Relaxed point defects in InGaN2 (Pmc21)

Each is one defect in a periodic cell, named by the atoms that it adds and removes. Nearby atoms may have rearranged, and its site needn't be the most stable one. Unless it was free, the lattice is the bulk crystal's, which may come from another functional.

One N vacancy (Ga16In16N31), relaxed in r2SCAN:
63
Lattice="6.6872 -5.8551 -5.4524 6.6872 -5.8551 5.4524 13.3744 -23.4204 0" pbc="T T T"
N 18.48 -27.206 -4.688
N 8.359 -9.622 -4.671
Ga 15.046 -21.437 -2.755
In 13.355 -18.57 -2.754
Ga 18.397 -27.284 -2.74
In 16.714 -24.431 -2.699
Ga 11.695 -15.574 -2.74
In 10.037 -12.719 -2.725
Ga 8.359 -9.73 -2.724
In 6.69 -6.893 -2.739
N 20.06 -28.215 -2.161
N 16.706 -22.332 -2.16
N 13.365 -16.485 -2.184
N 10.035 -10.634 -2.171
N 18.394 -25.516 -1.953
N 15.046 -19.642 -1.992
N 11.698 -13.806 -1.953
N 8.359 -7.953 -1.943
Ga 15.046 -19.433 -0.093
In 20.041 -28.284 0.038
Ga 18.384 -25.394 -0.01
In 13.567 -22.345 0.041
In 16.526 -22.345 0.041
Ga 11.71 -19.566 -0.009
In 10.052 -16.574 0.038
In 13.372 -16.531 -0.009
Ga 8.359 -13.689 0
Ga 11.709 -13.684 -0.01
In 6.649 -10.688 0
In 10.07 -10.688 0
Ga 5.008 -7.856 -0.009
Ga 8.359 -7.853 0.002
In 3.346 -4.821 -0.009
Ga 1.672 -1.986 0
N 16.712 -24.477 0.545
N 20.061 -24.496 0.534
N 13.391 -18.656 0.55
N 16.702 -18.656 0.55
N 10.031 -12.786 0.534
N 13.381 -12.767 0.545
N 23.416 -30.376 0.571
N 6.676 -6.955 0.571
N 18.385 -27.173 0.786
N 21.733 -27.191 0.751
N 18.299 -21.35 0.764
N 11.708 -15.463 0.786
N 8.359 -9.638 0.765
Ga 18.397 -27.291 2.736
In 16.715 -24.458 2.714
In 13.368 -18.574 2.728
Ga 11.696 -15.581 2.736
In 10.051 -12.715 2.698
Ga 8.359 -9.724 2.71
In 6.691 -6.865 2.753
Ga 15.046 -21.481 2.923
N 20.074 -28.187 3.292
N 16.72 -22.36 3.291
N 13.37 -16.489 3.281
N 10.04 -10.63 3.268
N 18.392 -25.51 3.504
N 15.046 -19.663 3.481
N 11.7 -13.8 3.504
N 8.359 -7.957 3.509

One interstitial He atom (Ga12HeIn12N24), relaxed in r2SCAN with the lattice free:
49
Lattice="3.3532 -5.8631 5.4522 3.3532 -5.8665 -5.4558 3.3536 11.7298 0.0037" pbc="T T T"
N 6.711 4.763 -4.926
N 5.027 2.055 -4.701
In 6.697 -1.045 -2.757
Ga 5.031 1.965 -2.754
In 6.709 4.819 -2.751
Ga 5.034 7.828 -2.762
Ga 5.038 -3.897 -2.743
In 3.354 -1.043 -2.746
N 3.358 -4.812 -2.203
N 3.353 1.055 -2.2
N 6.687 1.064 -2.193
N 5.032 -7.984 -1.978
N 1.682 -2.126 -1.975
N 5.029 -2.117 -1.972
N 5.029 3.749 -1.976
He 8.386 -0.037 -1.067
In 6.76 -10.709 0.001
Ga 5.033 -7.888 -0.033
In 3.357 -4.869 -0.025
In 6.702 -4.879 -0.02
Ga 1.677 -2.014 -0.027
Ga 5.035 -2.01 -0.026
Ga 8.382 -2.043 -0.019
In 3.353 0.994 -0.027
In 6.659 1.023 0.005
Ga 1.683 3.864 -0.031
Ga 5.025 3.864 -0.031
In 3.359 6.867 -0.027
N 6.707 -6.973 0.53
N 3.354 -1.1 0.528
N 6.705 -1.096 0.527
N 3.354 4.776 0.527
N 6.71 4.761 0.526
N 5.033 -3.792 0.745
N 8.386 2.056 0.741
N 1.707 2.095 0.77
N 5.002 2.093 0.764
N 5.034 7.935 0.755
Ga 5.032 -3.895 2.691
In 3.355 -1.044 2.704
In 6.708 -1.04 2.699
Ga 5.023 1.967 2.707
In 6.719 4.816 2.699
Ga 5.033 7.836 2.702
N 6.708 1.057 3.249
N 3.378 -4.802 3.257
N 3.353 1.048 3.263
N 5.034 -2.114 3.478
N 5.03 3.733 3.476

One interstitial S atom (Ga16In16N32S), relaxed in r2SCAN with the lattice free:
65
Lattice="6.743 -5.8616 5.4523 -6.759 5.8763 5.4877 -13.5245 -0.0918 -21.8604" pbc="T T T"
In -13.446 1.298 -16.555
N -10.022 -1.181 -15.839
N -8.526 -3.862 -15.64
N -15.211 2.042 -15.613
Ga -8.528 -3.939 -13.7
In -10.182 -1.126 -13.673
In -16.862 4.753 -13.656
Ga -15.178 1.871 -13.648
N -6.814 -4.794 -13.25
N -10.16 0.977 -13.112
N -13.505 1.031 -12.956
N -8.483 -2.164 -12.885
N -15.18 3.676 -12.887
Ga -8.494 -2.038 -10.938
In -10.249 0.834 -10.944
Ga -15.17 3.788 -10.935
In -13.568 0.912 -10.74
N -10.189 -1.215 -10.36
N -6.781 -1.112 -10.402
N -5.028 -3.741 -10.112
N -11.848 2.012 -10.149
Ga -5.105 -3.941 -8.169
In -6.779 -1.083 -8.225
Ga -11.827 1.94 -8.214
Ga -8.49 1.904 -8.171
In -13.543 4.778 -8.155
N -6.771 1.026 -7.658
N -10.183 0.987 -7.607
N -5.1 -2.143 -7.422
N -11.845 3.713 -7.385
Ga -2.147 -2.291 -5.539
Ga -5.214 -2.068 -5.477
In -6.777 0.942 -5.468
In -10.194 0.932 -5.424
Ga -11.81 3.894 -5.433
N -3.605 -1.175 -4.896
N -6.82 -1.149 -4.884
N -1.834 -3.983 -4.685
N -8.472 1.98 -4.657
Ga -5.035 1.876 -2.775
In -3.399 -1.101 -2.717
Ga -8.467 1.893 -2.726
In -10.174 4.822 -2.699
N -6.756 1.025 -2.165
N -3.333 0.999 -2.195
N -8.515 3.678 -1.934
N -1.779 -2.21 -1.846
In -6.793 1.027 0.015
In -3.392 0.991 -0.013
Ga -1.752 -2.079 0.106
N -0.021 -1.162 0.621
N -3.401 -1.082 0.59
N 1.69 -3.911 0.742
N -5.085 2.102 0.779
Ga -5.094 1.969 2.747
In 0.027 -1.053 3.008
N -3.393 1.059 3.306
In -6.783 4.838 3.286
N 1.807 -2.226 3.397
N -5.03 3.719 3.597
Ga 1.954 -2.055 5.337
N 0.631 -0.697 5.329
In -3.329 0.941 5.495
Ga -5.062 3.78 5.574
S -0.647 -0.992 6.384

One interstitial O atom (Ga16In16N32O), relaxed in r2SCAN with the lattice free:
65
Lattice="6.7011 -5.8717 5.4444 -6.7339 5.8478 5.4588 -13.4029 0.0095 -21.7663" pbc="T T T"
N -13.469 1.083 -18.505
In -13.405 1.032 -16.335
N -10.047 -1.116 -15.74
N -8.369 -3.776 -15.565
N -15.095 2.089 -15.55
Ga -8.398 -3.878 -13.616
In -10.044 -1.007 -13.567
Ga -15.088 1.957 -13.605
In -16.838 4.658 -13.62
N -13.402 1.084 -13.031
N -10.049 1.103 -13.033
N -8.369 -2.098 -12.83
N -15.095 3.727 -12.829
Ga -8.375 -1.999 -10.885
In -13.42 0.997 -10.862
Ga -15.105 3.855 -10.885
In -10.036 1.026 -10.835
N -10.068 -1.089 -10.33
N -6.708 -1.069 -10.335
N -5.059 -3.741 -10.072
N -11.74 2.108 -10.118
In -6.749 -0.998 -8.155
Ga -11.883 2.012 -8.184
In -13.443 4.831 -8.175
Ga -5.041 -3.847 -8.136
O -9.13 0.796 -7.539
N -5.039 -2.06 -7.398
N -10.664 0.754 -7.409
N -11.752 3.774 -7.39
Ga -5.035 -1.981 -5.461
In -6.725 1.015 -5.469
Ga -11.757 3.864 -5.434
In -10.132 0.957 -5.313
N -6.725 -1.085 -4.905
N -3.344 -1.084 -4.909
N -1.62 -3.742 -4.711
N -8.416 2.073 -4.683
Ga -1.337 -3.754 -2.812
In -3.353 -1.058 -2.737
Ga -5.055 1.928 -2.744
Ga -8.403 1.985 -2.723
In -10.085 4.84 -2.729
N 0.192 -4.775 -2.186
N -6.737 1.042 -2.188
N -3.343 1.046 -2.202
N -1.629 -2.065 -1.965
N -8.397 3.773 -1.969
Ga -1.681 -2.01 -0.008
In -6.687 0.991 -0.02
In -3.337 1.004 -0.027
Ga -8.387 3.884 -0.031
N -3.364 -1.096 0.535
N 0.004 -1.092 0.548
N 1.669 -3.785 0.757
N -5.013 2.07 0.764
In 0.003 -1.029 2.729
Ga -4.938 1.984 2.708
N -3.319 1.058 3.282
N 1.612 -2.202 3.508
N -5.022 3.769 3.491
Ga 1.674 -2.02 5.439
Ga -5.056 3.848 5.435
In -3.372 0.997 5.456
N -0.002 -1.081 5.987
In 0.02 -0.993 8.163

One interstitial C atom (CGa16In16N32, net moment 1.9 μB), relaxed in r2SCAN with the lattice free:
65
Lattice="6.7572 5.8595 5.4792 6.7278 5.8599 -5.4435 13.448 23.481 0.0353" pbc="T T T"
N 11.685 13.933 -4.64
Ga 8.422 7.877 -2.746
In 10.107 10.711 -2.739
Ga 11.757 13.736 -2.703
In 13.441 16.592 -2.734
Ga 15.144 19.58 -2.689
In 16.811 22.44 -2.694
Ga 18.463 25.433 -2.725
In 20.15 28.316 -2.586
N 6.718 6.991 -2.241
N 10.076 12.81 -2.169
N 13.434 18.695 -2.166
N 16.765 24.542 -2.163
N 8.41 9.656 -1.951
N 18.41 27.209 -1.974
N 11.766 15.524 -1.938
N 15.184 21.332 -1.841
In 6.646 7.15 -0.083
Ga 8.415 9.771 -0.006
In 10.134 12.694 0.001
Ga 11.844 15.612 0.007
Ga 15.08 15.605 0.003
In 13.443 18.621 0.019
Ga 18.478 21.546 0.035
In 16.783 24.492 0.018
In 20.188 24.533 0.043
Ga 22.185 27.211 0.039
Ga 18.236 27.31 -0.036
In 13.468 12.736 0.102
In 16.826 18.619 0.052
Ga 15.151 21.458 0.096
In 23.518 30.338 0.057
Ga 25.227 33.179 0.084
C 19.705 28.529 0.429
N 3.208 4.798 0.537
N 6.716 10.694 0.534
N 10.107 10.623 0.567
N 10.233 16.524 0.579
N 13.463 16.53 0.59
N 13.439 22.376 0.62
N 16.802 22.423 0.613
N 1.675 2.108 0.754
N 8.401 7.982 0.777
N 8.463 13.754 0.797
N 11.772 13.826 0.786
N 11.741 19.667 0.777
N 15.126 19.672 0.831
N 18.468 25.57 0.804
N 20.842 28.203 0.981
Ga 8.389 7.851 2.732
In 10.066 10.717 2.733
Ga 11.761 13.743 2.729
In 13.473 16.589 2.77
Ga 15.135 19.582 2.767
In 16.837 22.467 2.779
Ga 18.502 25.472 2.761
In 20.243 28.337 3.061
N 6.71 6.973 3.345
N 10.103 12.808 3.314
N 13.435 18.696 3.311
N 16.808 24.57 3.321
N 8.38 9.641 3.496
N 11.779 15.522 3.532
N 15.157 21.37 3.567
N 18.495 27.249 3.56

One interstitial B atom (BGa16In16N32), relaxed in r2SCAN with the lattice free:
65
Lattice="6.7821 -5.8471 5.4743 -6.7539 5.8757 5.4703 13.504 -23.4823 -0.0267" pbc="T T T"
N 8.485 -15.426 0.77
Ga 11.786 -21.479 2.704
In 10.132 -18.638 2.705
Ga 8.427 -15.595 2.719
In 6.727 -12.741 2.693
Ga 5.04 -9.745 2.703
In 3.35 -6.877 2.717
Ga 1.673 -3.882 2.727
In -0.044 -1.04 2.754
N 13.501 -22.394 3.25
N 10.104 -16.536 3.252
N 6.743 -10.631 3.255
N 3.375 -4.772 3.278
N 11.821 -19.7 3.501
N 8.409 -13.812 3.489
N 5.049 -7.951 3.492
N 1.69 -2.08 3.524
In 13.566 -22.146 5.38
Ga 11.803 -19.558 5.447
In 10.069 -16.639 5.432
Ga 5.125 -13.725 5.43
Ga 8.35 -13.719 5.44
In 6.76 -10.704 5.445
Ga 1.696 -7.785 5.437
In -0.025 -4.799 5.446
Ga -2.079 -2.121 5.359
Ga 2.006 -2.038 5.43
In 6.73 -16.571 5.514
In 3.369 -10.708 5.457
Ga 5.045 -7.862 5.471
In 3.402 -4.836 5.457
In -3.388 1.019 5.463
Ga -5.055 3.848 5.507
N 17.049 -24.534 6.003
N 10.111 -18.708 6.022
N 13.508 -18.644 5.987
N 6.734 -12.798 6.02
N 9.963 -12.803 6.015
N 6.759 -6.951 6.015
N 3.381 -6.916 5.996
B -0.435 -1.142 5.962
N 18.57 -27.228 6.233
N 11.798 -21.365 6.231
N 11.745 -15.563 6.217
N 8.429 -15.505 6.227
N 5.064 -9.647 6.214
N 1.698 -3.752 6.24
N 8.451 -9.653 6.257
N 0.725 -0.707 6.306
Ga 11.816 -21.461 8.189
In 10.139 -18.595 8.19
Ga 8.462 -15.59 8.169
In 6.751 -12.732 8.203
Ga 5.046 -9.76 8.156
In 3.326 -6.85 8.166
Ga 1.691 -3.857 8.2
In 0.047 -0.949 8.535
N 6.753 -10.62 8.745
N 13.513 -22.323 8.793
N 10.134 -16.495 8.752
N 3.384 -4.76 8.758
N 4.992 -7.974 8.91
N 11.83 -19.674 8.952
N 8.446 -13.807 8.966
N 1.746 -2.092 9.026
